Relaxed surfaces of Ti6C5 (C2/m)

Miller indices refer to the conventional cell with roughly a = 5.3 Å, b = 9.2 Å, c = 5.3 Å, beta = 109.7°. A slab's termination, or an adsorbate's site, needn't be the most stable one. Unless it was free, the lattice is the bulk crystal's, which may come from another functional.

A (021) slab (20 C and 24 Ti atoms), relaxed in r2SCAN:
44
Lattice="5.3165 0 0 0.8749 6.7914 0 0 0 27.5791" pbc="T T F"
Ti 2.42 2.27 7.457
C 1.608 0.522 7.668
Ti 1.681 5.427 8.036
C 0.886 3.337 8.092
Ti 5.309 1.386 8.566
C 5.358 6.202 8.753
Ti 4.529 4.222 9.088
C 3.506 2.295 9.175
Ti 2.787 0.268 9.505
C 2.666 5.197 9.82
Ti 1.828 3.298 10.117
Ti 0.833 6.021 10.783
C 5.321 4.125 10.973
Ti 4.341 2.234 11.306
C 3.551 0.231 11.528
Ti 3.495 5.094 11.748
C 2.655 3.106 12.093
Ti 1.829 1.11 12.452
C 1.772 5.983 12.667
Ti 0.971 3.976 12.909
C 5.316 2.067 13.225
Ti 4.48 0.184 13.475
Ti 3.495 2.918 14.104
C 2.659 1.036 14.354
Ti 2.562 5.918 14.671
C 1.761 3.911 14.912
Ti 0.829 1.993 15.127
C 0.878 6.788 15.486
Ti 5.355 4.8 15.831
C 4.424 2.872 16.051
Ti 3.634 0.869 16.273
C 3.528 5.77 16.606
Ti 2.7 3.873 16.796
Ti 1.705 6.596 17.462
C 0.867 4.697 17.76
Ti 5.188 2.834 18.074
C 4.468 0.807 18.405
Ti 4.321 5.672 18.491
C 3.492 3.692 18.826
Ti 2.666 1.716 19.013
Ti 1.852 4.467 19.543
C 2.647 6.557 19.487
C 1.05 2.58 19.911
Ti 0.239 0.833 20.122

A (110) slab (15 C and 18 Ti atoms), relaxed in r2SCAN:
33
Lattice="5.3045 0 0 -0.8937 5.2376 0 0 0 27.1364" pbc="T T F"
Ti 0.214 4.5 7.475
C 2.715 0.342 7.74
Ti 4.42 1.582 8.248
C 0.842 2.883 8.373
Ti 2.594 4.047 8.93
C 0.027 0.01 9.107
Ti 1.804 1.211 9.41
C 3.546 2.376 9.88
Ti -0.042 3.685 10.257
C 1.759 4.784 10.654
Ti 4.325 0.712 11.015
Ti 2.741 3.154 11.753
C 4.419 4.338 12.095
Ti 1.823 0.205 12.528
C 3.545 1.486 12.836
Ti -0.041 2.684 13.287
C 1.771 3.882 13.568
Ti 3.582 5.08 13.849
C 0.89 1.04 14.301
Ti 2.612 2.321 14.608
C 4.427 3.426 15.041
Ti 0.8 4.61 15.384
Ti 0.11 1.814 16.121
C 1.782 2.981 16.482
Ti 3.583 4.08 16.88
C 0.889 0.15 17.256
Ti 2.631 1.315 17.726
C 4.408 2.516 18.029
Ti 0.947 3.717 18.206
C 2.699 4.882 18.764
Ti 0.015 0.945 18.889
C 1.719 2.184 19.397
Ti 3.327 3.264 19.661

A (13-1) slab (25 C and 30 Ti atoms), relaxed in r2SCAN:
55
Lattice="6.1265 0 0 1.5275 7.9697 0 0 0 27.1089" pbc="T T F"
Ti 4.602 0.918 7.539
Ti 3.135 3.517 7.51
Ti 6.08 3.493 7.549
C 1.555 4.334 8.452
C 4.591 4.391 8.534
C 3.124 1.787 8.563
C 6.083 1.799 8.58
C 6.133 7.281 8.608
Ti 6.126 5.517 9.62
Ti 1.589 2.553 9.756
Ti 3.157 0.088 9.926
Ti 6.049 0.122 9.894
Ti 4.568 2.667 9.886
Ti 3.054 5.173 9.875
C 1.532 0.884 11.037
C 1.526 6.191 10.987
C 4.596 6.187 10.984
C 4.597 0.908 11.108
C 3.05 3.546 11.072
Ti 6.173 7.01 12.245
Ti 3.012 7.055 12.189
Ti 3.058 1.862 12.288
Ti 4.544 4.502 12.349
Ti 6.128 1.684 12.406
Ti 1.57 4.449 12.37
C 3.059 5.313 13.535
C 6.122 5.314 13.536
C 0 0 13.554
C 1.532 2.656 13.573
C 4.595 2.657 13.574
Ti 6.084 3.521 14.738
Ti 1.526 6.286 14.703
Ti 3.11 3.468 14.76
Ti 4.596 6.108 14.821
Ti 4.642 0.915 14.92
Ti 1.481 0.959 14.864
C 4.604 4.423 16.036
C 3.057 7.062 16
C 3.058 1.782 16.125
C 6.128 1.778 16.122
C 6.122 7.085 16.072
Ti 4.6 2.797 17.234
Ti 3.086 5.303 17.223
Ti 1.605 7.847 17.215
Ti 4.497 7.882 17.183
Ti 6.066 5.417 17.353
Ti 1.528 2.453 17.489
C 1.521 0.689 18.501
C 1.571 6.171 18.529
C 4.53 6.183 18.545
C 3.063 3.579 18.575
C 6.099 3.636 18.657
Ti 1.574 4.477 19.56
Ti 4.519 4.452 19.599
Ti 3.052 7.052 19.57

A (010) slab (30 C and 36 Ti atoms), relaxed in r2SCAN:
66
Lattice="6.1265 0 0 -0.0055 8.6866 0 0 0 28.4711" pbc="T T F"
Ti 3.064 2.326 7.526
C 3.06 4.344 7.478
Ti 3.057 6.363 7.527
C 1.592 2.155 8.84
C 4.525 2.162 8.849
C 4.529 6.533 8.841
C 1.596 6.526 8.852
Ti 1.604 0.041 9.032
Ti 1.617 4.316 9.012
Ti 4.503 4.372 9.011
Ti 4.518 8.646 9.031
Ti 6.067 2.188 10.232
Ti 0.054 6.5 10.235
C 0.001 0.001 10.322
C -0.003 4.344 10.346
C 3.064 0.001 10.445
Ti 3.106 2.173 10.425
Ti 3.016 6.515 10.427
C 3.06 4.343 10.465
C 4.612 2.17 11.934
C 1.509 6.517 11.937
Ti 4.609 0.121 11.958
Ti 4.601 4.23 11.953
Ti 1.517 4.458 11.956
Ti 1.516 8.565 11.961
C 0.004 0.001 13.462
C 3.065 0 13.473
Ti 6.084 2.2 13.542
C 3.057 4.343 13.473
C 6.122 4.343 13.468
Ti 0.037 6.487 13.544
Ti 3.116 2.143 13.556
Ti 3.006 6.542 13.557
Ti 1.491 0.028 14.928
Ti 1.57 4.315 14.929
Ti 4.538 4.372 14.915
Ti 4.642 8.659 14.914
C 1.532 2.172 15.003
C 4.597 2.172 14.998
C 1.524 6.514 15.01
C 4.589 6.515 14.998
Ti 0.01 2.057 16.516
Ti 3.053 2.285 16.518
C 3.042 4.344 16.537
Ti 3.045 6.394 16.513
Ti 0.006 6.636 16.51
C 0.013 8.685 16.535
Ti 4.638 0 18.044
C 4.594 2.172 18.006
Ti 4.548 4.342 18.046
C 4.59 6.514 18.026
C 1.531 2.171 18.125
C 1.527 6.514 18.149
Ti 1.473 0.015 18.236
Ti 1.587 4.327 18.239
Ti 6.05 6.474 19.439
Ti 3.13 6.555 19.44
Ti 3.151 2.143 19.46
Ti 6.037 2.199 19.459
C 3.129 4.353 19.622
C 6.062 4.36 19.631
C 3.12 8.669 19.63
C 6.053 8.676 19.62
Ti 4.597 0.152 20.944
Ti 4.59 4.189 20.945
C 4.594 2.171 20.993

A (15-2) slab (35 C and 42 Ti atoms), relaxed in r2SCAN:
77
Lattice="8.1148 0 0 1.7566 10.0141 0 0 0 26.3353" pbc="T T F"
Ti 3.483 2.076 7.535
Ti 0.629 3.07 7.751
Ti 2.9 4.943 8.212
C 4.522 0.596 8.273
C 1.774 1.522 8.405
C 7.17 2.534 8.714
C 4.032 3.482 8.894
Ti 2.271 7.933 9.016
C 1.197 4.392 9.139
Ti 7.419 9.106 9.186
Ti 4.674 10.011 9.397
Ti 8.227 0.982 9.64
Ti 5.43 2.008 9.645
C 3.376 6.363 9.564
C 8.693 7.466 9.882
Ti 2.329 2.86 10.128
C 5.854 8.425 10.177
Ti 7.654 3.736 10.378
C 2.921 9.274 10.355
C 6.368 0.334 10.644
Ti 4.498 4.764 10.616
Ti 1.635 5.72 10.706
Ti 7.047 6.893 11.102
C 0.609 2.221 11.214
Ti 4.2 7.747 11.191
C 5.798 3.229 11.37
Ti 9.255 8.796 11.519
C 2.904 4.185 11.697
C 8.112 5.171 11.879
Ti 6.432 9.656 11.891
Ti 1.659 0.584 12.115
C 5.218 6.129 12.11
Ti 6.91 1.576 12.246
Ti 4.133 2.629 12.624
C 7.555 8.087 12.666
Ti 1.251 3.579 12.776
Ti 6.353 4.597 12.943
C 4.647 9.025 12.892
C 0 0 13.168
C 5.225 0.989 13.443
Ti 3.518 5.417 13.392
Ti 8.621 6.435 13.559
C 2.316 1.927 13.669
Ti 5.738 7.385 13.711
Ti 2.962 8.438 14.09
C 4.653 3.885 14.225
Ti 8.213 9.43 14.22
Ti 3.44 0.358 14.444
C 1.76 4.843 14.456
C 6.968 5.829 14.639
Ti 0.616 1.218 14.816
C 4.074 6.785 14.965
Ti 5.671 2.267 15.145
C 9.263 7.793 15.122
Ti 2.824 3.121 15.233
Ti 8.236 4.294 15.63
Ti 5.373 5.25 15.72
C 3.503 9.68 15.691
C 6.95 0.74 15.98
Ti 2.218 6.279 15.957
C 4.018 1.589 16.158
Ti 7.542 7.154 16.208
C 1.178 2.549 16.453
Ti 4.441 8.006 16.69
Ti 1.644 9.032 16.695
C 6.495 3.651 16.771
Ti 5.197 0.003 16.938
Ti 2.453 0.908 17.149
C 8.675 5.622 17.196
Ti 7.6 2.081 17.32
C 5.84 6.532 17.441
C 2.702 7.48 17.621
C 8.097 8.492 17.93
Ti 6.972 5.071 18.123
C 5.349 9.418 18.062
Ti 9.242 6.944 18.585
Ti 6.388 7.938 18.8
